Relaxed structures: Pm-3m NbO(100) on P63/mmc Ru(10-10)

2 cells of NbO(100) on 3 of Ru(10-10), with [010] along [0001]; the film is strained by +1.4% and −3.8% in the plane and +0.8% along its normal. The learned potential PET-MAD placed the film on the substrate, for up to three pairs of terminations. DFT then relaxed up to 6 Å on each side of the interface, with the rest of the substrate held and the rest of the film rigid, and the same atoms of each slab alone.

The interface (18 Nb, 18 O and 30 Ru atoms), relaxed in r2SCAN+rVV10:
66
Lattice="0 4.2669 0 -8.0975 0 0 0 0 35.84" pbc="T T F"
Ru -8.097 3.196 6.534
Ru -5.397 3.196 6.534
Ru -2.698 3.196 6.534
Ru -6.746 1.063 7.196
Ru -4.047 1.063 7.196
Ru -1.348 1.063 7.196
Ru -6.749 3.199 8.719
Ru -4.05 3.199 8.719
Ru -1.35 3.199 8.719
Ru -5.399 1.065 9.489
Ru -2.699 1.065 9.489
Ru 0 1.065 9.489
Ru -5.399 3.2 11.073
Ru -2.7 3.2 11.073
Ru -0.001 3.2 11.073
Ru -4.061 1.066 11.845
Ru -1.339 1.066 11.845
Ru -6.748 1.066 11.865
Ru -4.074 3.199 13.378
Ru -1.326 3.199 13.378
Ru -6.749 3.199 13.45
Ru -2.7 1.066 14.081
Ru -8.092 1.066 14.201
Ru -5.405 1.066 14.201
Ru -2.7 3.199 15.645
Ru -8.082 3.199 15.734
Ru -5.416 3.199 15.734
Ru -3.986 1.065 16.474
Ru -1.414 1.066 16.474
Ru -6.749 1.065 16.631
Nb -2.7 3.198 18.186
Nb -6.748 3.199 18.343
Nb -4.763 1.066 18.725
Nb -0.636 1.066 18.724
O -4.707 3.199 18.925
O -0.692 3.199 18.925
Nb -6.748 1.066 20.913
O -4.723 1.063 20.901
Nb -2.7 1.067 20.9
O -0.676 1.063 20.901
O -6.748 3.199 20.872
O -2.7 3.2 20.907
Nb -2.7 3.195 22.949
Nb -4.722 1.065 22.97
Nb -0.677 1.065 22.97
Nb -6.748 3.195 22.952
O -4.726 3.199 22.998
O -0.673 3.199 22.998
Nb -6.747 1.071 25.02
Nb -2.698 1.071 25.02
O -4.724 1.058 25.096
O -0.675 1.058 25.096
O -6.751 3.204 25.089
O -2.702 3.204 25.089
O -4.724 3.195 27.11
O -0.675 3.195 27.11
Nb -4.722 1.062 27.285
Nb -0.674 1.062 27.285
Nb -6.747 3.167 27.313
Nb -2.698 3.167 27.313
Nb -6.746 1.07 29.2
Nb -2.697 1.07 29.2
O -4.724 1.054 29.348
O -0.675 1.054 29.348
O -6.75 3.189 29.319
O -2.701 3.189 29.319

The strained slab of Pm-3m NbO(100) alone (18 Nb and 18 O atoms), relaxed in r2SCAN+rVV10:
36
Lattice="0 4.2669 0 -8.0975 0 0 0 0 25.6" pbc="T T F"
O -4.722 3.199 7.373
O -0.673 3.197 7.374
Nb -4.723 1.062 7.759
Nb -0.674 1.061 7.761
Nb -6.746 3.2 7.898
Nb -2.697 3.2 7.898
Nb -6.746 1.069 9.748
Nb -2.698 1.069 9.748
O -4.722 1.06 9.88
O -0.673 1.06 9.88
O -6.747 3.201 9.903
O -2.697 3.2 9.903
O -4.722 3.196 11.901
O -0.673 3.196 11.901
Nb -4.723 1.061 12.01
Nb -0.674 1.061 12.01
Nb -6.746 3.198 12.089
Nb -2.697 3.198 12.089
Nb -6.745 1.067 14.068
O -4.722 1.054 14.145
Nb -2.696 1.067 14.068
O -0.673 1.054 14.145
O -6.749 3.2 14.138
O -2.7 3.2 14.138
O -4.722 3.192 16.158
O -0.673 3.192 16.158
Nb -4.721 1.058 16.333
Nb -0.672 1.058 16.333
Nb -6.745 3.163 16.362
Nb -2.696 3.163 16.362
Nb -6.744 1.066 18.249
Nb -2.696 1.066 18.249
O -4.722 1.05 18.397
O -0.673 1.05 18.397
O -6.748 3.186 18.368
O -2.7 3.186 18.368
